Relaxed structures from a DFT study of GaCl3 adsorbed on Ru(0001), with a quarter layer of O in hcp hollows (2×2)

They can include metastable forms and reference structures, such as a clean host or a free molecule. Learned potentials proposed many of the starting structures, and made any amorphous part.

A slab (Cl3GaO4Ru64), relaxed in r2SCAN+rVV10 with the first 32 atoms held:
72
Lattice="10.788 0 0 -5.394 9.3427 0 0 0 28" pbc="T T F"
Ru 0 1.557 5
Ru 2.697 1.557 5
Ru 5.394 1.557 5
Ru 8.091 1.557 5
Ru -1.349 3.893 5
Ru 1.349 3.893 5
Ru 4.045 3.893 5
Ru 6.743 3.893 5
Ru -2.697 6.229 5
Ru 0 6.229 5
Ru 2.697 6.229 5
Ru 5.394 6.229 5
Ru -4.045 8.564 5
Ru -1.349 8.564 5
Ru 1.349 8.564 5
Ru 4.045 8.564 5
Ru 1.349 0.779 7.126
Ru 4.045 0.779 7.126
Ru 6.743 0.779 7.126
Ru 9.44 0.779 7.126
Ru 0 3.114 7.126
Ru 2.697 3.114 7.126
Ru 5.394 3.114 7.126
Ru 8.091 3.114 7.126
Ru -1.349 5.45 7.126
Ru 1.349 5.45 7.126
Ru 4.045 5.45 7.126
Ru 6.743 5.45 7.126
Ru -2.697 7.786 7.126
Ru 0 7.786 7.126
Ru 2.697 7.786 7.126
Ru 5.394 7.786 7.126
Ru 0.006 1.555 9.226
Ru 5.396 1.559 9.198
Ru -2.688 6.226 9.218
Ru 2.703 6.222 9.204
Ru 2.697 1.532 9.281
Ru 8.099 1.53 9.263
Ru -1.321 3.908 9.268
Ru 1.329 3.901 9.269
Ru 4.073 3.9 9.273
Ru 6.724 3.909 9.271
Ru 0.008 6.208 9.272
Ru 5.401 6.206 9.268
Ru -4.022 8.572 9.275
Ru -1.363 8.576 9.281
Ru 1.373 8.573 9.275
Ru 4.028 8.576 9.256
Ru 2.7 3.117 11.273
Ru 8.091 3.115 11.271
Ru 1.278 5.392 11.349
Ru 0.003 7.783 11.321
Ru 5.397 7.781 11.303
Ru 1.44 0.739 11.361
Ru 3.964 0.746 11.353
Ru 6.789 0.793 11.352
Ru 9.37 0.757 11.351
Ru -0.004 3.208 11.353
Ru 5.395 3.203 11.357
Ru -1.259 5.391 11.351
Ru 4.123 5.391 11.355
Ru 6.668 5.391 11.357
Ru 2.711 7.827 11.351
Ru -2.69 7.878 11.359
O 0.012 1.57 12.473
O 5.341 1.592 12.515
O -2.671 6.209 12.458
O 2.705 6.155 12.499
Ga 2.087 8.972 13.494
Cl 5.537 7.747 13.596
Cl 0.051 7.796 13.77
Cl 8.08 0.245 15.424

A slab (Cl3GaO4Ru64), relaxed in r2SCAN+rVV10 with the first 32 atoms held:
72
Lattice="10.788 0 0 -5.394 9.3427 0 0 0 28" pbc="T T F"
Ru 0 1.557 5
Ru 2.697 1.557 5
Ru 5.394 1.557 5
Ru 8.091 1.557 5
Ru -1.349 3.893 5
Ru 1.349 3.893 5
Ru 4.045 3.893 5
Ru 6.743 3.893 5
Ru -2.697 6.229 5
Ru 0 6.229 5
Ru 2.697 6.229 5
Ru 5.394 6.229 5
Ru -4.045 8.564 5
Ru -1.349 8.564 5
Ru 1.349 8.564 5
Ru 4.045 8.564 5
Ru 1.349 0.779 7.126
Ru 4.045 0.779 7.126
Ru 6.743 0.779 7.126
Ru 9.44 0.779 7.126
Ru 0 3.114 7.126
Ru 2.697 3.114 7.126
Ru 5.394 3.114 7.126
Ru 8.091 3.114 7.126
Ru -1.349 5.45 7.126
Ru 1.349 5.45 7.126
Ru 4.045 5.45 7.126
Ru 6.743 5.45 7.126
Ru -2.697 7.786 7.126
Ru 0 7.786 7.126
Ru 2.697 7.786 7.126
Ru 5.394 7.786 7.126
Ru 2.704 1.524 9.244
Ru 0.006 1.555 9.225
Ru 4.078 3.903 9.243
Ru 2.702 6.225 9.225
Ru 8.095 1.526 9.255
Ru 5.393 1.558 9.258
Ru -1.316 3.903 9.253
Ru 1.316 3.912 9.262
Ru 6.717 3.907 9.265
Ru -2.695 6.228 9.259
Ru 0.008 6.196 9.252
Ru 5.401 6.207 9.27
Ru -4.024 8.569 9.271
Ru -1.373 8.579 9.265
Ru 1.378 8.577 9.255
Ru 4.023 8.577 9.261
Ru 6.839 0.723 11.346
Ru 9.35 0.728 11.348
Ru 2.681 3.124 11.26
Ru 8.116 3.105 11.254
Ru -1.252 5.394 11.347
Ru 0.021 7.769 11.253
Ru 5.366 7.802 11.265
Ru 2.696 7.889 11.348
Ru 3.991 0.749 11.367
Ru 1.391 0.756 11.363
Ru -0.022 3.193 11.372
Ru 5.393 3.176 11.366
Ru 1.27 5.431 11.371
Ru 4.086 5.425 11.363
Ru 6.688 5.417 11.363
Ru -2.695 7.849 11.363
O -0.093 1.55 12.523
O 5.456 1.522 12.472
O -2.636 6.193 12.468
O 2.657 6.313 12.523
Cl 5.415 4.684 13.348
Cl -2.697 9.319 13.348
Ga 1.783 3.649 13.401
Cl 1.281 3.953 15.433

A slab (Cl3GaO4Ru64), relaxed in r2SCAN+rVV10 with the first 32 atoms held:
72
Lattice="10.788 0 0 -5.394 9.3427 0 0 0 28" pbc="T T F"
Ru 0 1.557 5
Ru 2.697 1.557 5
Ru 5.394 1.557 5
Ru 8.091 1.557 5
Ru -1.349 3.893 5
Ru 1.349 3.893 5
Ru 4.045 3.893 5
Ru 6.743 3.893 5
Ru -2.697 6.229 5
Ru 0 6.229 5
Ru 2.697 6.229 5
Ru 5.394 6.229 5
Ru -4.045 8.564 5
Ru -1.349 8.564 5
Ru 1.349 8.564 5
Ru 4.045 8.564 5
Ru 1.349 0.779 7.126
Ru 4.045 0.779 7.126
Ru 6.743 0.779 7.126
Ru 9.44 0.779 7.126
Ru 0 3.114 7.126
Ru 2.697 3.114 7.126
Ru 5.394 3.114 7.126
Ru 8.091 3.114 7.126
Ru -1.349 5.45 7.126
Ru 1.349 5.45 7.126
Ru 4.045 5.45 7.126
Ru 6.743 5.45 7.126
Ru -2.697 7.786 7.126
Ru 0 7.786 7.126
Ru 2.697 7.786 7.126
Ru 5.394 7.786 7.126
Ru 0.004 1.553 9.221
Ru 5.402 1.553 9.216
Ru -2.692 6.225 9.214
Ru 2.704 6.226 9.216
Ru 2.707 1.532 9.263
Ru 8.097 1.528 9.267
Ru -1.327 3.908 9.262
Ru 1.329 3.908 9.263
Ru 4.066 3.901 9.28
Ru 6.718 3.905 9.274
Ru 0.004 6.202 9.276
Ru 5.396 6.201 9.278
Ru -4.019 8.567 9.259
Ru -1.371 8.576 9.271
Ru 1.378 8.575 9.276
Ru 4.022 8.579 9.265
Ru 1.432 0.714 11.324
Ru 2.674 3.101 11.31
Ru 8.098 3.11 11.267
Ru -0.014 3.211 11.329
Ru 0.001 7.788 11.273
Ru 5.394 7.796 11.268
Ru 3.972 0.722 11.354
Ru 6.835 0.731 11.364
Ru 9.368 0.737 11.365
Ru 5.404 3.202 11.359
Ru -1.264 5.399 11.361
Ru 1.264 5.415 11.356
Ru 4.135 5.409 11.362
Ru 6.666 5.405 11.362
Ru -2.7 7.875 11.359
Ru 2.701 7.881 11.364
O 5.402 1.542 12.471
O -2.684 6.231 12.478
O 2.695 6.233 12.473
O 0.044 1.581 12.612
Cl 2.586 3.049 13.787
Ga 0.738 1.832 14.361
Cl -4.083 9.214 14.979
Cl -0.643 3.047 15.415

A slab (Cl3GaO4Ru64), relaxed in rev-vdW-DF2 with the first 32 atoms held:
72
Lattice="10.8452 0 0 -5.4226 9.3922 0 0 0 28.1484" pbc="T T F"
Ru 0 1.565 5.027
Ru 2.711 1.565 5.027
Ru 5.423 1.565 5.027
Ru 8.134 1.565 5.027
Ru -1.356 3.914 5.027
Ru 1.356 3.914 5.027
Ru 4.066 3.914 5.027
Ru 6.779 3.914 5.027
Ru -2.711 6.262 5.027
Ru 0 6.262 5.027
Ru 2.711 6.262 5.027
Ru 5.423 6.262 5.027
Ru -4.066 8.609 5.027
Ru -1.356 8.609 5.027
Ru 1.356 8.609 5.027
Ru 4.066 8.609 5.027
Ru 1.356 0.783 7.164
Ru 4.066 0.783 7.164
Ru 6.779 0.783 7.164
Ru 9.49 0.783 7.164
Ru 0 3.131 7.164
Ru 2.711 3.131 7.164
Ru 5.423 3.131 7.164
Ru 8.134 3.131 7.164
Ru -1.356 5.479 7.164
Ru 1.356 5.479 7.164
Ru 4.066 5.479 7.164
Ru 6.779 5.479 7.164
Ru -2.711 7.827 7.164
Ru 0 7.827 7.164
Ru 2.711 7.827 7.164
Ru 5.423 7.827 7.164
Ru 2.719 1.542 9.312
Ru 8.139 1.539 9.314
Ru 0.004 1.561 9.271
Ru 5.43 1.562 9.267
Ru -1.337 3.928 9.308
Ru 1.338 3.928 9.31
Ru 4.086 3.921 9.327
Ru 6.755 3.925 9.321
Ru 0.003 6.236 9.322
Ru 5.424 6.235 9.324
Ru -2.706 6.258 9.265
Ru 2.718 6.259 9.267
Ru -4.042 8.613 9.308
Ru -1.377 8.622 9.318
Ru 1.383 8.621 9.322
Ru 4.045 8.623 9.311
Ru 8.141 3.126 11.329
Ru 0.002 7.83 11.333
Ru 5.422 7.837 11.329
Ru 1.435 0.719 11.388
Ru 3.996 0.727 11.414
Ru 6.87 0.735 11.424
Ru 9.424 0.746 11.424
Ru 2.688 3.118 11.374
Ru -0.015 3.22 11.384
Ru 5.433 3.217 11.418
Ru -1.272 5.429 11.42
Ru 1.272 5.447 11.415
Ru 4.156 5.44 11.421
Ru 6.703 5.436 11.421
Ru -2.715 7.915 11.419
Ru 2.715 7.92 11.423
O 5.431 1.55 12.539
O -2.697 6.263 12.546
O 2.71 6.267 12.54
O 0.049 1.587 12.681
Cl 2.61 3.074 13.846
Ga 0.679 1.951 14.469
Cl 1.179 0.046 15.314
Cl -0.728 3.323 15.322

A slab (Cl3GaO4Ru64), relaxed in vdW-DF2 with the first 32 atoms held:
72
Lattice="11.1785 0 0 -5.5893 9.6809 0 0 0 29.0136" pbc="T T F"
Ru 0 1.613 5.181
Ru 2.795 1.613 5.181
Ru 5.589 1.613 5.181
Ru 8.384 1.613 5.181
Ru -1.398 4.034 5.181
Ru 1.398 4.034 5.181
Ru 4.191 4.034 5.181
Ru 6.987 4.034 5.181
Ru -2.795 6.455 5.181
Ru 0 6.455 5.181
Ru 2.795 6.455 5.181
Ru 5.589 6.455 5.181
Ru -4.191 8.874 5.181
Ru -1.398 8.874 5.181
Ru 1.398 8.874 5.181
Ru 4.191 8.874 5.181
Ru 1.398 0.807 7.384
Ru 4.191 0.807 7.384
Ru 6.987 0.807 7.384
Ru 9.782 0.807 7.384
Ru 0 3.227 7.384
Ru 2.795 3.227 7.384
Ru 5.589 3.227 7.384
Ru 8.384 3.227 7.384
Ru -1.398 5.647 7.384
Ru 1.398 5.647 7.384
Ru 4.191 5.647 7.384
Ru 6.987 5.647 7.384
Ru -2.795 8.068 7.384
Ru 0 8.068 7.384
Ru 2.795 8.068 7.384
Ru 5.589 8.068 7.384
Ru 5.596 1.611 9.543
Ru -2.791 6.45 9.54
Ru 2.801 6.452 9.543
Ru 0.003 1.609 9.551
Ru 2.804 1.588 9.603
Ru 8.391 1.581 9.604
Ru 4.212 4.042 9.623
Ru 6.957 4.048 9.61
Ru -1.375 4.051 9.595
Ru 1.378 4.051 9.6
Ru 0.003 6.424 9.611
Ru 5.59 6.422 9.615
Ru -4.163 8.88 9.595
Ru -1.423 8.889 9.605
Ru 1.43 8.889 9.612
Ru 4.165 8.892 9.6
Ru 1.497 0.729 11.738
Ru 2.766 3.212 11.723
Ru 8.392 3.222 11.669
Ru -0.017 3.339 11.733
Ru 0.002 8.07 11.673
Ru 5.588 8.08 11.669
Ru 4.107 0.741 11.768
Ru 7.094 0.752 11.781
Ru 9.697 0.758 11.786
Ru 5.6 3.329 11.774
Ru -1.302 5.589 11.774
Ru 1.298 5.608 11.768
Ru 4.294 5.6 11.777
Ru 6.899 5.597 11.777
Ru -2.799 8.169 11.772
Ru 2.8 8.178 11.779
O 5.598 1.595 12.876
O -2.779 6.456 12.886
O 2.791 6.46 12.877
O 0.059 1.64 13.037
Cl 2.622 3.13 14.336
Ga 0.63 1.977 14.888
Cl -0.844 3.349 15.738
Cl 1.086 0.024 15.753

A slab (Cl3GaO4Ru64), relaxed in rev-vdW-DF2 with the first 32 atoms held:
72
Lattice="10.8452 0 0 -5.4226 9.3922 0 0 0 28.1484" pbc="T T F"
Ru 0 1.565 5.027
Ru 2.711 1.565 5.027
Ru 5.423 1.565 5.027
Ru 8.134 1.565 5.027
Ru -1.356 3.914 5.027
Ru 1.356 3.914 5.027
Ru 4.066 3.914 5.027
Ru 6.779 3.914 5.027
Ru -2.711 6.262 5.027
Ru 0 6.262 5.027
Ru 2.711 6.262 5.027
Ru 5.423 6.262 5.027
Ru -4.066 8.609 5.027
Ru -1.356 8.609 5.027
Ru 1.356 8.609 5.027
Ru 4.066 8.609 5.027
Ru 1.356 0.783 7.164
Ru 4.066 0.783 7.164
Ru 6.779 0.783 7.164
Ru 9.49 0.783 7.164
Ru 0 3.131 7.164
Ru 2.711 3.131 7.164
Ru 5.423 3.131 7.164
Ru 8.134 3.131 7.164
Ru -1.356 5.479 7.164
Ru 1.356 5.479 7.164
Ru 4.066 5.479 7.164
Ru 6.779 5.479 7.164
Ru -2.711 7.827 7.164
Ru 0 7.827 7.164
Ru 2.711 7.827 7.164
Ru 5.423 7.827 7.164
Ru 2.719 1.536 9.295
Ru 8.138 1.537 9.303
Ru 0.006 1.563 9.275
Ru 5.422 1.566 9.308
Ru -1.326 3.922 9.301
Ru 1.326 3.931 9.309
Ru 4.097 3.922 9.295
Ru 6.755 3.926 9.314
Ru 0.007 6.231 9.301
Ru 5.428 6.243 9.318
Ru -2.71 6.261 9.308
Ru 2.717 6.258 9.275
Ru -4.048 8.614 9.318
Ru -1.378 8.623 9.315
Ru 1.383 8.621 9.302
Ru 4.048 8.621 9.307
Ru 2.694 3.141 11.328
Ru 8.159 3.12 11.317
Ru 0.022 7.811 11.317
Ru 5.394 7.843 11.327
Ru 6.874 0.728 11.406
Ru 9.402 0.733 11.407
Ru 1.395 0.759 11.42
Ru 4.015 0.753 11.425
Ru -0.022 3.209 11.427
Ru 5.423 3.191 11.425
Ru -1.261 5.424 11.406
Ru 6.727 5.448 11.422
Ru 1.277 5.459 11.427
Ru 4.108 5.457 11.42
Ru -2.71 7.887 11.422
Ru 2.711 7.928 11.407
O 5.486 1.529 12.538
O -2.649 6.226 12.538
O -0.092 1.562 12.586
O 2.669 6.343 12.586
Cl 5.439 4.705 13.404
Cl -2.711 9.374 13.404
Ga 1.819 3.649 13.511
Cl 1.258 3.975 15.552

A slab (Cl3GaO4Ru64), relaxed in vdW-DF2 with the first 32 atoms held:
72
Lattice="11.1785 0 0 -5.5893 9.6809 0 0 0 29.0136" pbc="T T F"
Ru 0 1.613 5.181
Ru 2.795 1.613 5.181
Ru 5.589 1.613 5.181
Ru 8.384 1.613 5.181
Ru -1.398 4.034 5.181
Ru 1.398 4.034 5.181
Ru 4.191 4.034 5.181
Ru 6.987 4.034 5.181
Ru -2.795 6.455 5.181
Ru 0 6.455 5.181
Ru 2.795 6.455 5.181
Ru 5.589 6.455 5.181
Ru -4.191 8.874 5.181
Ru -1.398 8.874 5.181
Ru 1.398 8.874 5.181
Ru 4.191 8.874 5.181
Ru 1.398 0.807 7.384
Ru 4.191 0.807 7.384
Ru 6.987 0.807 7.384
Ru 9.782 0.807 7.384
Ru 0 3.227 7.384
Ru 2.795 3.227 7.384
Ru 5.589 3.227 7.384
Ru 8.384 3.227 7.384
Ru -1.398 5.647 7.384
Ru 1.398 5.647 7.384
Ru 4.191 5.647 7.384
Ru 6.987 5.647 7.384
Ru -2.795 8.068 7.384
Ru 0 8.068 7.384
Ru 2.795 8.068 7.384
Ru 5.589 8.068 7.384
Ru 0.012 1.609 9.56
Ru 2.803 1.58 9.591
Ru 5.584 1.617 9.6
Ru 8.391 1.579 9.591
Ru -1.361 4.042 9.592
Ru 4.225 4.044 9.591
Ru 6.962 4.047 9.6
Ru 1.36 4.055 9.593
Ru 0.011 6.419 9.592
Ru 2.805 6.446 9.559
Ru 5.595 6.429 9.602
Ru -2.796 6.455 9.596
Ru -4.167 8.882 9.602
Ru -1.421 8.889 9.6
Ru 1.432 8.886 9.591
Ru 4.166 8.889 9.595
Ru 2.773 3.24 11.687
Ru 8.409 3.215 11.654
Ru 0.023 8.052 11.654
Ru 5.562 8.083 11.66
Ru 7.099 0.742 11.76
Ru 9.681 0.749 11.763
Ru 1.445 0.769 11.762
Ru 4.131 0.764 11.771
Ru -0.017 3.333 11.767
Ru 5.596 3.301 11.771
Ru -1.286 5.583 11.759
Ru 1.297 5.61 11.767
Ru 4.248 5.625 11.761
Ru 6.926 5.612 11.768
Ru -2.794 8.138 11.768
Ru 2.795 8.184 11.763
O -0.076 1.632 12.911
O 5.654 1.576 12.876
O -2.731 6.417 12.876
O 2.741 6.511 12.912
Cl 5.625 4.85 13.896
Cl -2.785 9.647 13.896
Ga 2.31 3.512 14.109
Cl 1.697 3.873 16.183
